Relaxed crystal structures

SiO2 (Immm), relaxed in r2SCAN+rVV10:
{"group": "Immm", "cell": {"a": 18.991, "b": 14.2, "c": 7.499}, "sites": [["Si", "4e", 0.154, 0, 0], ["Si", "8n", 0.0836, 0.2008, 0], ["Si", "8m", 0.2736, 0, 0.2935], ["Si", "16o", 0.3249, 0.2021, 0.2064], ["O", "4g", 0, 0.2111, 0], ["O", "4f", 0.2497, 0.5, 0], ["O", "8n", 0.1044, 0.0912, 0], ["O", "8m", 0.2027, 0, 0.1762], ["O", "8k", 0.25, 0.25, 0.25], ["O", "8n", 0.344, 0.218, 0], ["O", "16o", 0.1142, 0.2507, 0.1763], ["O", "16o", 0.3209, 0.0911, 0.2496]]}

SiO2 (P2/c), relaxed in r2SCAN+rVV10:
{"group": "P2/c", "cell": {"a": 10.535, "b": 4.916, "c": 13.811, "beta": 104.23}, "sites": [["Si", "4g", 0.9548, 0.7362, 0.1382], ["Si", "4g", 0.7794, 0.2281, 0.0805], ["Si", "4g", 0.2363, 0.6108, 0.1281], ["Si", "4g", 0.3502, 0.1111, 0.2486], ["O", "2e", 0, 0.8593, 0.25], ["O", "2f", 0.5, 0.1721, 0.25], ["O", "4g", 0.0818, 0.681, 0.0956], ["O", "4g", 0.7086, 0.338, -0.03], ["O", "4g", 0.6699, 0.1682, 0.1412], ["O", "4g", 0.8593, 0.9534, 0.069], ["O", "4g", 0.8787, 0.4538, 0.142], ["O", "4g", 0.2561, 0.2988, 0.1646], ["O", "4g", 0.3135, 0.7973, 0.22]]}

SiO2 (C2/m), relaxed in r2SCAN+rVV10:
{"group": "C2/m", "cell": {"a": 4.963, "b": 37.063, "c": 10.099, "beta": 91.37}, "sites": [["Si", "8j", 0.0162, 0.0407, 0.1575], ["Si", "8j", 0.5323, 0.082, 0.2361], ["Si", "4g", 0, 0.3642, 0], ["Si", "4h", 0, 0.3758, 0.5], ["Si", "4g", 0, 0.1849, 0], ["Si", "4h", 0, 0.1728, 0.5], ["Si", "8j", 0.9648, 0.2265, 0.2664], ["O", "4i", 0.1126, 0, 0.1892], ["O", "4g", 0, 0.0473, 0], ["O", "8j", 0.2223, 0.0693, 0.2243], ["O", "8j", 0.7223, 0.0471, 0.2176], ["O", "8j", 0.6014, 0.1112, 0.123], ["O", "8j", 0.5938, 0.0993, 0.3791], ["O", "8j", 0.2521, 0.1603, 0.0482], ["O", "8j", 0.2476, 0.1485, 0.4504], ["O", "8j", 0.9069, 0.2098, 0.1212], ["O", "8j", 0.893, 0.1971, 0.3774], ["O", "8j", 0.2766, 0.2384, 0.284]]}

SiO2 (C2/c), relaxed in r2SCAN+rVV10:
{"group": "I2/a", "cell": {"a": 8.576, "b": 4.788, "c": 10.657, "beta": 90.17}, "sites": [["Si", "4e", 0.25, 0.9609, 0], ["Si", "8f", 0.0161, 0.2627, 0.1664], ["O", "8f", 0.9688, 0.0837, 0.2897], ["O", "8f", 0.18, 0.1577, 0.1096], ["O", "8f", 0.8831, 0.2363, 0.0597]]}
